Relaxed structures from a DFT study of one Re atom on free-standing pristine monolayer 1T-PtSe2

They can include metastable forms and reference structures, such as a clean host or a free molecule. Learned potentials proposed many of the starting structures, and made any amorphous part.

A slab (Pt16ReSe32, net moment 3 μB), relaxed in r2SCAN+rVV10:
49
Lattice="14.737 0 0 -7.3685 12.7626 0 0 0 17" pbc="T T F"
Se 1.304 2.684 6.907
Se 11.591 2.681 6.908
Se 6.447 12.206 6.944
Se -0.922 5.819 6.983
Se 2.836 5.896 7.034
Se 10.057 5.894 7.034
Se 4.672 2.679 7.111
Se 8.222 2.679 7.111
Se 6.446 5.856 7.059
Se -2.755 9.042 7.095
Se 0.911 9.042 7.096
Se 4.572 9.125 7.111
Se 8.32 9.124 7.109
Se -4.512 12.23 7.154
Se -0.922 12.235 7.154
Se 2.667 12.229 7.157
Pt -0.92 1.939 7.392
Pt 0.988 4.761 8.282
Pt 11.905 4.759 8.282
Pt 6.446 8.043 8.334
Pt 4.636 4.828 8.412
Pt 8.257 4.828 8.412
Pt -0.923 7.927 8.381
Pt -4.599 7.974 8.407
Pt 2.754 7.975 8.409
Pt 2.869 1.595 8.491
Pt 6.447 1.599 8.482
Pt 10.024 1.594 8.492
Pt -2.732 11.134 8.485
Pt 0.886 11.133 8.486
Pt -6.269 11.155 8.519
Pt 4.423 11.154 8.524
Re 13.814 0.101 9.231
Se -0.922 3.525 9.321
Se 2.79 3.768 9.72
Se 10.103 3.768 9.72
Se -2.749 6.844 9.687
Se 0.903 6.844 9.688
Se 4.643 6.979 9.71
Se 8.25 6.979 9.709
Se 6.447 3.754 9.783
Se -0.924 10.001 9.793
Se 4.66 0.494 9.851
Se 8.232 0.494 9.852
Se -4.463 9.987 9.865
Se 2.615 9.985 9.869
Se 6.447 10.508 9.994
Se 1.287 0.421 10.091
Se 11.606 0.421 10.093

A slab (Pt16ReSe32, net moment 1 μB), relaxed in r2SCAN+rVV10:
49
Lattice="14.737 0 0 -7.3685 12.7626 0 0 0 17" pbc="T T F"
Se 8.331 8.834 6.617
Se 6.286 12.375 6.617
Se 4.597 2.644 6.749
Se 8.287 2.661 6.727
Se 6.451 5.827 6.716
Se 4.624 9.055 6.729
Se -0.941 12.236 6.749
Se 2.742 12.251 6.716
Se 0.929 2.644 6.819
Se 11.988 2.677 6.756
Se -0.911 5.859 6.794
Se 2.759 5.85 6.763
Se 10.152 5.858 6.756
Se 0.916 9.042 6.763
Se -2.775 9.059 6.819
Se -4.556 12.263 6.757
Pt 8.17 11.102 7.601
Pt 6.477 7.929 8.03
Pt 4.576 11.222 8.03
Pt -0.921 1.595 8.128
Pt 2.777 1.596 8.141
Pt 6.447 1.599 8.067
Pt 10.135 1.606 8.053
Pt -2.753 4.795 8.106
Pt 0.932 4.792 8.117
Pt 4.614 4.784 8.064
Pt 8.297 4.789 8.053
Pt -4.609 7.982 8.128
Pt -0.913 7.989 8.116
Pt 2.778 7.989 8.074
Pt -2.759 11.184 8.141
Pt 0.921 11.181 8.064
Se 6.561 10.173 9.319
Se 4.625 0.547 9.448
Se 8.298 0.547 9.387
Se 11.957 0.538 9.408
Se 6.462 3.727 9.386
Se 10.124 3.722 9.397
Se 2.792 3.755 9.441
Se 0.947 6.932 9.424
Se 4.623 6.922 9.391
Se 8.283 6.9 9.408
Se -0.881 10.118 9.441
Se 2.777 10.12 9.391
Se -0.915 3.743 9.458
Se -2.745 6.913 9.458
Se 1.008 0.718 9.734
Se -4.403 10.092 9.733
Re -6.313 11.248 10.383

A slab (Pt16ReSe32, net moment 1 μB), relaxed in r2SCAN+rVV10:
49
Lattice="14.737 0 0 -7.3685 12.7626 0 0 0 17" pbc="T T F"
Se 4.791 8.706 6.908
Se 6.481 12.253 6.94
Se 2.566 12.562 6.908
Se 2.776 5.774 7.032
Se 0.963 9.066 6.981
Se -0.982 12.282 7.031
Se 0.844 2.654 7.109
Se 4.62 2.67 7.051
Se 8.254 2.719 7.109
Se 6.479 5.793 7.109
Se -0.912 5.867 7.094
Se -2.746 9.041 7.092
Se -4.652 12.17 7.108
Se 11.942 2.752 7.154
Se 10.144 5.858 7.153
Se 8.352 8.969 7.153
Pt 4.321 11.005 7.39
Pt 2.72 1.573 8.328
Pt 2.834 7.941 8.282
Pt 0.923 11.249 8.281
Pt 6.41 1.613 8.408
Pt 4.6 4.748 8.409
Pt 0.935 4.804 8.406
Pt -0.863 8.012 8.378
Pt -2.743 11.173 8.404
Pt 10.093 1.7 8.489
Pt -0.986 1.767 8.522
Pt -2.735 4.842 8.484
Pt 8.302 4.795 8.481
Pt 6.516 7.895 8.49
Pt -4.545 7.976 8.483
Pt -6.334 11.028 8.522
Re 5.91 11.924 9.229
Se 2.948 10.213 9.319
Se 4.544 0.544 9.704
Se 8.25 0.545 9.719
Se 2.742 3.665 9.705
Se 4.594 6.875 9.72
Se 0.987 6.972 9.686
Se -0.84 10.135 9.685
Se 6.435 3.717 9.78
Se 8.365 6.895 9.85
Se -2.66 6.975 9.792
Se 10.152 3.801 9.85
Se -0.876 3.917 9.865
Se -4.416 10.049 9.864
Se 0.579 0.337 9.995
Se 11.899 0.916 10.092
Se 6.74 9.851 10.092

A slab (Pt16ReSe32, net moment 1 μB), relaxed in r2SCAN+rVV10:
49
Lattice="14.737 0 0 -7.3685 12.7626 0 0 0 17" pbc="T T F"
Se 1.121 2.743 6.617
Se 11.769 2.743 6.616
Se -0.923 5.843 6.729
Se 2.786 5.874 6.716
Se 6.445 5.868 6.727
Se 10.105 5.874 6.716
Se 4.615 9.072 6.749
Se 8.276 9.072 6.749
Se 4.609 2.654 6.756
Se 8.281 2.654 6.755
Se -2.766 9.06 6.762
Se 0.92 9.06 6.763
Se -4.627 12.248 6.818
Se -0.923 12.234 6.793
Se 2.781 12.248 6.818
Se 6.446 12.188 6.756
Pt -0.923 1.748 7.601
Pt 0.978 4.8 8.03
Pt 11.912 4.801 8.029
Pt 2.758 1.613 8.128
Pt 6.445 1.599 8.105
Pt 10.132 1.613 8.127
Pt 4.608 4.795 8.053
Pt 8.283 4.795 8.052
Pt -0.923 7.974 8.073
Pt 2.77 7.987 8.064
Pt 6.445 7.992 8.067
Pt 10.12 7.987 8.064
Pt -2.768 11.171 8.116
Pt 0.922 11.171 8.116
Pt 4.613 11.172 8.14
Pt 8.278 11.172 8.14
Se -0.924 3.606 9.318
Se 6.445 3.746 9.396
Se 2.772 3.751 9.408
Se 10.119 3.751 9.407
Se -2.769 6.909 9.391
Se 0.923 6.909 9.391
Se 4.61 6.915 9.386
Se 8.281 6.915 9.386
Se -4.597 10.079 9.44
Se -0.923 10.089 9.424
Se 2.751 10.079 9.441
Se 6.445 10.096 9.448
Se 4.615 0.533 9.458
Se 8.276 0.533 9.458
Se 1.033 0.379 9.733
Se 11.858 0.38 9.733
Re 13.814 1.456 10.384

A slab (Pt16ReSe32, net moment 1 μB), relaxed in r2SCAN+rVV10:
49
Lattice="14.737 0 0 -7.3685 12.7626 0 0 0 17" pbc="T T F"
Se 1.148 2.835 6.776
Se -4.341 12.343 6.776
Se 4.73 2.733 6.917
Se -0.909 5.861 7.032
Se 2.843 5.907 6.963
Se -2.749 9.049 7.032
Se -0.833 12.274 6.963
Se 8.44 2.718 7.067
Se 10.187 5.884 7.098
Se 6.572 5.954 7.067
Se 0.928 9.046 7.051
Se 4.606 9.055 7.136
Se 2.775 12.227 7.136
Se 12.09 2.596 7.216
Se 8.291 9.175 7.216
Se 6.502 12.264 7.37
Pt 2.895 1.674 8.13
Pt 6.522 1.65 8.285
Pt -0.645 1.769 8.349
Pt 0.983 4.818 8.291
Pt 4.688 4.827 8.285
Pt -2.707 11.208 8.291
Pt -6.161 11.323 8.349
Pt -2.709 4.8 8.416
Pt 8.367 4.833 8.423
Pt -4.568 8.02 8.416
Pt -0.917 7.981 8.368
Pt 2.748 7.955 8.394
Pt 0.893 11.168 8.394
Pt 10.2 1.575 8.497
Pt 6.462 8.049 8.497
Pt 4.322 11.006 8.62
Se 4.656 0.596 9.561
Se 2.842 3.737 9.561
Se 8.246 0.542 9.713
Se 6.489 3.749 9.665
Se -0.798 3.8 9.704
Se -2.73 6.934 9.715
Se 0.907 6.883 9.696
Se 4.59 6.874 9.713
Se -0.956 10.11 9.696
Se -4.479 10.175 9.704
Se 10.194 3.743 9.773
Se 8.336 6.961 9.773
Re 6.449 12.234 9.796
Se 1.155 0.669 9.925
Se 2.496 9.952 9.869
Se 11.565 0.19 10.224
Se 5.945 9.924 10.224

A slab (Pt16ReSe32, net moment 1 μB), relaxed in r2SCAN+rVV10:
49
Lattice="14.737 0 0 -7.3685 12.7626 0 0 0 17" pbc="T T F"
Pt -5.772 10.837 6.771
Se -4.158 12.551 6.947
Se 8.223 8.573 7.028
Se -2.807 9.058 7.333
Se 0.869 2.676 7.383
Se 4.618 2.748 7.369
Se 8.29 2.672 7.378
Se 11.967 2.658 7.43
Se 6.386 5.847 7.407
Se 10.129 5.82 7.38
Se -0.952 5.853 7.398
Se 2.734 5.862 7.426
Se 0.896 9.053 7.408
Se 4.551 9.066 7.43
Se 2.747 12.229 7.437
Se 6.381 12.227 7.425
Se -0.878 12.25 7.361
Pt 2.761 1.622 8.627
Pt 10.09 7.964 8.644
Pt -2.766 11.215 8.614
Pt 6.437 1.62 8.687
Pt 10.112 1.605 8.738
Pt 0.884 4.794 8.73
Pt 8.263 4.796 8.706
Pt 11.947 4.789 8.734
Pt -0.965 7.992 8.702
Pt 6.409 7.988 8.709
Pt 0.891 11.18 8.74
Pt 13.794 1.608 8.761
Pt 4.571 4.805 8.765
Pt 2.72 7.987 8.751
Pt 4.544 11.165 8.801
Re 8.063 11.142 9.036
Se 4.579 0.551 9.965
Se 8.251 0.554 10.048
Se 6.432 3.729 10.049
Se 8.268 6.928 10.015
Se -2.811 6.956 10.028
Se -4.63 10.126 10
Se -1 10.114 10.027
Se 0.939 0.533 10.055
Se 11.944 0.55 10.097
Se -0.94 3.745 10.083
Se 2.708 3.698 10.061
Se 10.094 3.738 10.051
Se 0.868 6.923 10.061
Se 4.576 6.948 10.088
Se 2.69 10.091 10.113
Se 6.301 10.033 10.229

A slab (Pt16ReSe32, net moment 3 μB), relaxed in r2SCAN+rVV10:
49
Lattice="14.737 0 0 -7.3685 12.7626 0 0 0 17" pbc="T T F"
Se 5.849 12.576 6.562
Se 7.825 9.403 6.876
Se -5.151 12.451 6.876
Se 0.872 2.739 7.15
Se 4.59 2.654 7.23
Se 11.839 2.788 7.19
Se 6.444 5.865 7.23
Se 4.511 9.043 7.15
Se 2.584 12.283 7.19
Se 8.201 2.71 7.278
Se 2.739 5.863 7.293
Se -0.919 5.887 7.383
Se 10.146 5.969 7.416
Se 0.89 9.019 7.383
Se -1.018 12.158 7.415
Se -2.691 8.998 7.542
Re 7.436 11.66 7.99
Pt -5.044 10.356 8.115
Pt 13.73 1.591 8.372
Pt 4.566 11.243 8.372
Pt 2.688 1.574 8.471
Pt 10.045 1.645 8.55
Pt 6.428 8.052 8.471
Pt 6.38 1.598 8.621
Pt 0.936 4.76 8.621
Pt 4.603 4.787 8.562
Pt 8.254 4.843 8.622
Pt 2.793 7.977 8.621
Pt 11.968 4.787 8.664
Pt 0.917 11.172 8.664
Pt -0.837 7.928 8.84
Pt -4.427 7.913 8.951
Pt -2.619 11.044 8.951
Se 0.814 0.49 9.706
Se 6.43 10.217 9.706
Se 11.929 0.557 9.77
Se 4.485 0.55 9.913
Se 8.254 0.57 9.938
Se -0.904 3.594 9.874
Se 2.79 3.669 9.894
Se 6.412 3.743 9.912
Se 10.081 3.733 9.938
Se 4.665 6.916 9.893
Se 8.213 7.008 9.913
Se 2.883 10.153 9.874
Se 1.07 6.827 10.045
Se -2.564 6.72 10.213
Se -0.655 10.028 10.213
Se -4.267 9.908 10.438

A slab (Pt16ReSe32, net moment 3 μB), relaxed in r2SCAN+rVV10:
49
Lattice="14.737 0 0 -7.3685 12.7626 0 0 0 17" pbc="T T F"
Se 6.163 12.332 6.683
Se 11.951 2.709 7.038
Se 2.75 12.261 7.041
Se 0.98 2.653 7.075
Se 4.617 2.685 7.118
Se 8.282 2.731 7.114
Se -0.914 5.864 7.114
Se 2.76 5.868 7.139
Se 0.912 9.04 7.105
Se -0.981 12.267 7.104
Se 6.476 5.938 7.184
Se 10.113 5.943 7.176
Se 4.616 9.02 7.15
Se -2.774 9.074 7.213
Se -4.66 12.225 7.176
Se 8.268 9.177 7.306
Re 7.935 11.538 7.984
Pt -0.895 1.555 8.304
Pt 6.451 1.632 8.444
Pt 10.134 1.626 8.391
Pt -2.751 4.79 8.431
Pt 0.927 4.777 8.437
Pt 0.91 11.197 8.383
Pt 4.588 11.184 8.395
Pt 2.791 1.601 8.464
Pt 4.607 4.808 8.454
Pt 8.294 4.839 8.494
Pt -0.906 7.979 8.467
Pt 2.752 7.987 8.462
Pt -2.737 11.182 8.543
Pt -4.581 8.038 8.585
Pt 6.423 8.022 8.576
Se 8.307 0.552 9.723
Se 11.994 0.555 9.674
Se -0.914 3.636 9.696
Se 2.726 10.149 9.74
Se 0.923 0.464 9.77
Se 4.631 0.568 9.807
Se 2.771 3.741 9.78
Se 6.45 3.749 9.787
Se 10.147 3.726 9.761
Se -2.72 6.871 9.805
Se 0.916 6.906 9.784
Se 4.555 6.891 9.822
Se -0.808 10.104 9.804
Se 8.29 6.963 9.884
Se 6.013 9.995 10.114
Se -4.139 9.939 10.212
Pt 8.329 10.589 10.317

A slab (Pt16ReSe32, net moment 3 μB), relaxed in r2SCAN+rVV10:
49
Lattice="14.737 0 0 -7.3685 12.7626 0 0 0 17" pbc="T T F"
Se -4.379 12.427 6.683
Se 4.634 2.656 7.041
Se -0.871 12.226 7.038
Se 8.352 2.629 7.115
Se 0.895 2.659 7.149
Se -0.907 5.844 7.139
Se 10.144 5.826 7.118
Se 2.764 5.857 7.106
Se 6.505 5.884 7.104
Se -2.803 8.992 7.075
Se 0.925 9.026 7.115
Se 12.032 2.59 7.183
Se 4.636 9.032 7.213
Se 8.308 9.089 7.176
Se 2.849 12.2 7.176
Se 6.572 12.181 7.304
Re -5.953 11.289 7.981
Pt -2.816 11.165 8.304
Pt 2.783 1.602 8.394
Pt 6.468 1.578 8.392
Pt 4.633 4.781 8.383
Pt 8.316 4.765 8.444
Pt -0.937 7.976 8.437
Pt 0.913 11.155 8.432
Pt 10.171 1.565 8.494
Pt -2.749 4.773 8.455
Pt 0.932 4.79 8.461
Pt 6.444 7.946 8.544
Pt 10.118 7.95 8.465
Pt 2.754 7.963 8.467
Pt -0.873 1.593 8.575
Pt 4.642 11.115 8.584
Se 4.611 0.503 9.674
Se 2.817 3.732 9.74
Se 6.453 3.697 9.723
Se -1.004 10.141 9.697
Se 8.281 0.517 9.762
Se 10.15 3.707 9.787
Se -0.919 3.775 9.821
Se 4.544 6.815 9.806
Se -2.756 6.897 9.78
Se 0.913 6.92 9.784
Se 8.304 6.872 9.808
Se -4.671 10.136 9.771
Se 2.702 10.088 9.806
Se 12.013 0.506 9.884
Se 1.041 0.96 10.113
Se 6.068 9.782 10.212
Pt 7.77 11.419 10.317

A slab (Pt16ReSe32, net moment 5 μB), relaxed in r2SCAN+rVV10:
49
Lattice="14.737 0 0 -7.3685 12.7626 0 0 0 17" pbc="T T F"
Pt 13.812 1.116 6.637
Se 6.446 11.596 6.9
Se 0.961 2.768 7.333
Se 11.929 2.77 7.332
Se -4.614 12.25 7.344
Se 2.769 12.25 7.343
Se 4.595 2.663 7.405
Se 8.296 2.663 7.405
Se 6.446 5.813 7.392
Se 4.559 8.946 7.362
Se 8.332 8.946 7.362
Se -2.763 9.05 7.434
Se 0.917 9.05 7.434
Se -0.923 12.247 7.39
Se -0.923 5.891 7.497
Se 2.731 5.857 7.454
Se 10.16 5.858 7.454
Pt 4.62 11.128 8.594
Pt 8.272 11.128 8.594
Pt 2.737 1.602 8.698
Pt 6.446 1.608 8.724
Pt 10.154 1.603 8.697
Pt 4.595 4.781 8.739
Pt 8.296 4.781 8.739
Pt 6.446 7.946 8.691
Pt -2.774 11.196 8.718
Pt 0.929 11.196 8.718
Pt -2.749 4.843 8.837
Pt 0.903 4.843 8.837
Pt -4.599 7.983 8.768
Pt -0.923 8.026 8.79
Pt 2.754 7.983 8.768
Re -0.923 1.965 9
Se 6.446 10.099 9.945
Se 0.844 0.517 9.961
Se 12.048 0.517 9.961
Se 4.572 0.553 10.033
Se 8.319 0.553 10.032
Se -4.631 10.165 10.048
Se 2.786 10.165 10.048
Se 2.761 3.711 10.083
Se 6.446 3.727 10.055
Se 10.13 3.711 10.083
Se 4.615 6.913 10.061
Se 8.277 6.913 10.061
Se -2.762 6.98 10.147
Se 0.917 6.98 10.147
Se -0.923 10.164 10.07
Se -0.923 3.951 10.363

A slab (Pt16ReSe32, net moment 1 μB), relaxed in r2SCAN+rVV10:
49
Lattice="14.737 0 0 -7.3685 12.7626 0 0 0 17" pbc="T T F"
Se 1.151 2.79 6.515
Se 4.668 2.676 6.721
Se 2.813 5.892 6.72
Se 8.316 2.653 6.807
Se -0.956 5.808 6.82
Se 10.157 5.842 6.838
Se 6.489 5.871 6.775
Se -2.774 9.031 6.836
Se 0.9 9.032 6.819
Se 4.616 9.063 6.808
Se 8.298 9.062 6.838
Se -4.657 12.217 6.82
Se -0.936 12.213 6.819
Se 11.941 2.62 6.867
Se 2.757 12.224 6.886
Se 6.401 12.217 6.867
Pt -0.673 1.735 7.84
Pt 2.784 1.644 8.042
Pt 0.977 4.778 8.041
Pt 6.442 1.594 8.113
Pt 4.632 4.799 8.053
Pt 8.303 4.78 8.13
Pt -0.934 7.95 8.146
Pt 2.762 7.969 8.112
Pt 6.451 7.987 8.13
Pt -2.791 11.165 8.146
Pt 10.116 1.574 8.214
Pt 11.95 4.741 8.188
Pt 10.13 7.973 8.165
Pt 0.893 11.148 8.165
Pt 4.581 11.16 8.214
Pt 8.241 11.164 8.189
Se 4.572 0.556 9.434
Se 2.794 3.738 9.369
Se 6.437 3.729 9.423
Se 0.929 6.869 9.433
Se 4.608 6.896 9.423
Se 8.217 0.513 9.501
Se 0.848 0.582 9.545
Se -0.909 3.627 9.54
Se 10.112 3.705 9.517
Se -2.767 6.895 9.493
Se 8.275 6.902 9.468
Se 2.713 10.047 9.501
Se -4.62 10.105 9.494
Se -0.953 10.082 9.476
Se 6.425 10.091 9.518
Se 11.664 0.35 9.886
Re 13.597 1.465 10.485

A slab (Pt16ReSe32, net moment 3 μB), relaxed in r2SCAN+rVV10:
49
Lattice="14.737 0 0 -7.3685 12.7626 0 0 0 17" pbc="T T F"
Se 6.053 12.545 6.571
Se 7.736 9.526 6.77
Se 4.55 9.074 7.048
Se 0.982 2.692 7.101
Se 11.917 2.743 7.113
Se 2.602 12.317 7.077
Se 4.611 2.674 7.201
Se 8.236 2.737 7.211
Se -0.894 5.881 7.239
Se 2.779 5.88 7.178
Se 6.479 5.912 7.225
Se 0.899 9.071 7.195
Se -4.692 12.203 7.289
Se -1.041 12.231 7.27
Se 10.179 5.987 7.428
Se -2.803 8.991 7.515
Re 7.7 11.727 8.019
Pt 4.567 11.272 8.242
Pt 13.815 1.585 8.321
Pt 2.769 1.621 8.525
Pt 10.088 1.655 8.461
Pt 0.964 4.782 8.498
Pt 4.616 4.813 8.512
Pt 2.789 8.011 8.481
Pt 6.328 8.052 8.501
Pt 0.895 11.205 8.508
Pt 6.416 1.624 8.558
Pt -2.701 4.76 8.572
Pt 8.283 4.857 8.596
Pt -0.84 7.965 8.639
Pt -2.805 11.153 8.749
Pt -4.338 7.812 9.088
Pt 8.538 9.567 9.101
Se 11.969 0.552 9.669
Se 2.812 10.167 9.746
Se 0.874 0.564 9.791
Se 8.29 0.573 9.837
Se -0.839 3.611 9.792
Se 2.788 3.749 9.838
Se 4.596 6.933 9.832
Se 6.306 10.244 9.812
Se 4.573 0.595 9.926
Se 10.14 3.73 9.874
Se 6.432 3.759 9.873
Se 1.031 6.88 9.886
Se -0.817 10.113 9.95
Se 8.24 6.938 10.034
Se -2.393 6.68 10.111
Se -4.249 9.936 10.429

A slab (Pt16ReSe32, net moment 1 μB), relaxed in r2SCAN+rVV10:
49
Lattice="14.737 0 0 -7.3685 12.7626 0 0 0 17" pbc="T T F"
Pt -0.289 1.173 6.774
Se 1.303 2.945 7.024
Se 6.401 11.679 6.951
Se -4.635 12.253 7.334
Se 4.636 2.67 7.381
Se 8.292 2.659 7.433
Se 11.948 2.71 7.428
Se 6.443 5.838 7.379
Se -0.965 5.877 7.43
Se 2.743 5.9 7.406
Se 10.131 5.859 7.439
Se -2.781 9.049 7.41
Se 4.541 8.98 7.371
Se 8.301 8.988 7.363
Se 0.902 9.053 7.427
Se -0.933 12.25 7.4
Se 2.728 12.262 7.386
Pt 2.761 1.632 8.644
Pt 8.254 11.14 8.617
Pt 4.587 11.151 8.63
Pt 6.437 1.611 8.736
Pt 0.899 4.807 8.706
Pt 4.59 4.799 8.707
Pt 8.277 4.793 8.74
Pt 6.427 7.968 8.689
Pt 10.113 7.99 8.742
Pt -2.792 11.191 8.704
Pt 0.901 11.189 8.732
Pt 10.113 1.602 8.765
Pt -2.786 4.834 8.802
Pt -0.945 8.002 8.752
Pt 2.735 7.991 8.765
Re -1.011 1.792 9.04
Se 0.896 0.536 10.001
Se 4.55 0.546 10.03
Se 2.745 3.727 10.014
Se 4.598 6.918 10.049
Se 6.424 10.112 9.967
Se -4.647 10.161 10.029
Se 8.265 0.53 10.086
Se 11.982 0.508 10.063
Se 6.421 3.741 10.052
Se 10.107 3.734 10.099
Se 0.883 6.913 10.088
Se 8.257 6.93 10.05
Se -2.782 6.976 10.114
Se -0.95 10.137 10.063
Se 2.763 10.157 10.062
Se -0.926 3.874 10.226

A slab (Pt16ReSe32, net moment 3 μB), relaxed in r2SCAN+rVV10:
49
Lattice="14.737 0 0 -7.3685 12.7626 0 0 0 17" pbc="T T F"
Se 6.521 11.736 6.57
Se 12.115 1.942 6.771
Se 2.762 12.168 7.047
Se 4.598 8.862 7.077
Se 8.332 8.951 7.112
Se -4.547 12.27 7.1
Se 4.62 2.659 7.2
Se 8.356 2.659 7.222
Se 6.485 5.768 7.21
Se 0.936 9.008 7.195
Se -2.724 9.051 7.238
Se -0.888 12.232 7.177
Se 0.852 2.6 7.289
Se 2.702 5.749 7.27
Se 10.273 5.825 7.427
Se -0.986 5.842 7.515
Re 14.004 0.809 8.018
Pt 4.675 11.086 8.241
Pt 8.278 11.175 8.319
Pt 10.135 1.458 8.498
Pt 2.787 1.591 8.524
Pt 6.475 1.595 8.512
Pt 2.781 7.938 8.508
Pt 6.476 7.912 8.461
Pt -2.747 11.209 8.497
Pt 0.962 11.175 8.481
Pt 4.613 4.748 8.558
Pt 8.346 4.748 8.594
Pt -4.599 8.047 8.571
Pt -0.892 8.055 8.638
Pt 0.886 4.76 8.748
Pt 12.552 2.614 9.102
Pt -2.774 5.104 9.089
Se 2.841 10.118 9.745
Se 6.461 10.094 9.668
Se 12.02 0.344 9.813
Se 0.924 0.478 9.789
Se 4.639 0.543 9.837
Se 8.301 0.517 9.831
Se 4.64 6.896 9.837
Se -4.663 10.233 9.791
Se 2.801 3.666 9.925
Se 6.47 3.695 9.872
Se 8.299 6.919 9.873
Se 0.98 7.001 9.949
Se -0.896 10.218 9.885
Se 10.126 3.669 10.032
Se -2.782 7.353 10.11
Se -0.891 4.12 10.43
